Relaxed structures: P-6m2 MoC(11-20) on R-3c Ga2O3(0001)

3 cells of MoC(11-20) on 2 of Ga2O3(0001), with [1-100] along [1-210]; the film is strained by +2.1% and −1.1% in the plane and −0.4% along its normal. The learned potential PET-MAD placed the film on the substrate, for up to three pairs of terminations. DFT then relaxed up to 6 Å on each side of the interface, with the rest of the substrate held and the rest of the film rigid, and the same atoms of each slab alone.

The interface (24 C, 32 Ga, 24 Mo and 48 O atoms), relaxed in r2SCAN+rVV10:
128
Lattice="4.9855 0 0 0 8.6351 0 0 0 43.2" pbc="T T F"
Ga 0 2.878 7.541
Ga 2.492 7.196 7.541
O 1.554 0.06 7.675
O 4.154 1.317 7.676
O 1.766 2.94 7.674
O 4.047 4.377 7.675
O 1.662 5.634 7.676
O 4.259 7.258 7.674
Ga 2.492 1.438 8.564
Ga 4.984 5.756 8.564
Ga 4.985 0 8.918
Ga 2.492 4.318 8.918
O 3.268 0.106 9.914
O 0.952 1.434 9.915
O 3.258 2.776 9.914
O 0.775 4.424 9.914
O 3.445 5.751 9.915
O 0.765 7.094 9.914
Ga 4.985 2.879 10.771
Ga 2.492 7.196 10.771
Ga 2.493 1.44 11.334
Ga 0 5.757 11.334
O 4.229 1.568 12.165
O 1.513 2.878 12.165
O 4.229 4.188 12.165
O 1.736 5.886 12.165
O 4.005 7.196 12.165
O 1.736 8.506 12.165
Ga 0 0 12.989
Ga 2.493 4.318 12.989
Ga 0 2.878 13.578
Ga 2.493 7.196 13.578
O 3.473 0 14.402
O 0.756 1.31 14.402
O 3.249 3.008 14.402
O 0.98 4.318 14.402
O 3.249 5.628 14.402
O 0.756 7.325 14.402
Ga 2.493 1.439 15.226
Ga 0 5.757 15.226
Ga 0 0 15.814
Ga 2.493 4.318 15.814
O 1.736 0.129 16.639
O 4.005 1.439 16.639
O 1.736 2.749 16.639
O 4.229 4.447 16.639
O 1.513 5.757 16.639
O 4.229 7.067 16.639
Ga 0 2.878 17.463
Ga 2.493 7.196 17.463
Ga 2.493 1.439 18.051
Ga 0 5.757 18.051
O 0.751 1.566 18.881
O 3.479 2.884 18.872
O 0.758 4.188 18.883
O 3.249 5.884 18.859
O 0.979 7.202 18.856
O 3.253 8.505 18.854
Ga 2.497 4.322 19.686
Ga 4.982 8.626 19.663
Ga 0.012 2.876 20.31
Ga 2.484 7.205 20.265
O 1.542 0.021 21.098
O 4.167 1.328 21.124
O 1.774 2.987 21.101
O 4.027 4.338 21.131
O 1.751 5.651 21.105
O 4.201 7.303 21.085
Ga 0.031 5.741 22.031
Ga 2.481 1.459 22.099
Ga 4.95 0.039 22.396
Ga 2.544 4.288 22.47
O 0.949 1.4 23.241
O 0.849 4.432 23.243
O 0.586 7.13 23.241
O 3.32 0.085 23.451
O 3.327 2.838 23.476
O 3.382 5.706 23.471
Ga 2.28 7.187 23.725
Ga 0.317 2.9 24.069
Mo 3.476 0.034 25.671
Mo 3.335 2.865 25.666
Mo 3.494 5.714 25.661
C 2.046 7.186 25.805
C 1.965 1.385 25.87
C 1.979 4.353 25.86
Mo 0.954 2.871 27.044
C 4.292 1.426 27.096
C 4.294 4.315 27.091
Mo 1.024 5.757 27.088
C 4.328 7.187 27.055
Mo 1.019 8.617 27.091
C 1.817 1.436 28.537
C 1.819 4.303 28.536
C 1.839 7.186 28.544
Mo 3.475 2.87 28.555
Mo 3.492 5.749 28.552
Mo 3.49 8.626 28.552
C 4.322 1.431 29.995
Mo 0.991 2.87 29.977
C 4.322 4.309 29.994
Mo 0.994 5.746 29.986
C 4.327 7.187 29.993
Mo 0.994 8.628 29.986
C 1.826 1.429 31.432
Mo 3.488 2.871 31.441
C 1.826 4.307 31.432
Mo 3.488 5.749 31.441
C 1.826 7.185 31.432
Mo 3.488 8.628 31.441
C 4.313 1.427 32.869
Mo 0.996 2.869 32.869
C 4.313 4.305 32.869
Mo 0.996 5.748 32.869
C 4.313 7.184 32.869
Mo 0.996 8.626 32.869
C 1.859 1.425 34.336
Mo 3.504 2.869 34.334
C 1.859 4.303 34.336
Mo 3.504 5.747 34.334
C 1.859 7.181 34.336
Mo 3.504 8.626 34.334
C 4.487 1.423 35.566
C 4.487 4.301 35.566
C 4.487 7.179 35.566
Mo 0.924 2.87 35.673
Mo 0.924 5.748 35.673
Mo 0.924 8.627 35.673

The strained slab of P-6m2 MoC(11-20) alone (24 C and 24 Mo atoms), relaxed in r2SCAN+rVV10:
48
Lattice="4.9855 0 0 0 8.6351 0 0 0 23.04" pbc="T T F"
Mo 3.382 0.001 6.558
C 1.955 1.44 6.637
Mo 3.382 2.88 6.558
C 1.955 4.319 6.637
Mo 3.382 5.758 6.558
C 1.956 7.197 6.637
Mo 0.97 0.001 7.911
C 4.309 1.44 7.911
Mo 0.97 2.88 7.911
C 4.309 4.319 7.911
Mo 0.97 5.758 7.911
C 4.309 7.197 7.911
Mo 3.464 0.001 9.362
C 1.798 1.44 9.361
Mo 3.464 2.88 9.362
C 1.798 4.319 9.361
Mo 3.464 5.758 9.362
C 1.798 7.197 9.361
Mo 0.965 0.001 10.798
C 4.292 1.44 10.806
Mo 0.965 2.88 10.798
C 4.292 4.319 10.806
Mo 0.965 5.758 10.798
C 4.292 7.197 10.806
C 1.796 1.438 12.249
C 1.796 4.317 12.249
C 1.796 7.195 12.249
Mo 3.458 0.002 12.258
Mo 3.458 2.881 12.258
Mo 3.458 5.759 12.258
Mo 0.967 0.001 13.686
C 4.283 1.437 13.686
Mo 0.967 2.879 13.686
C 4.283 4.315 13.686
Mo 0.967 5.758 13.686
C 4.283 7.193 13.686
Mo 3.474 0 15.151
C 1.83 1.434 15.152
Mo 3.474 2.879 15.151
C 1.83 4.313 15.152
Mo 3.474 5.757 15.151
C 1.83 7.191 15.152
C 4.457 1.432 16.383
C 4.457 4.311 16.383
C 4.457 7.189 16.383
Mo 0.895 0.001 16.49
Mo 0.895 2.88 16.49
Mo 0.895 5.758 16.49
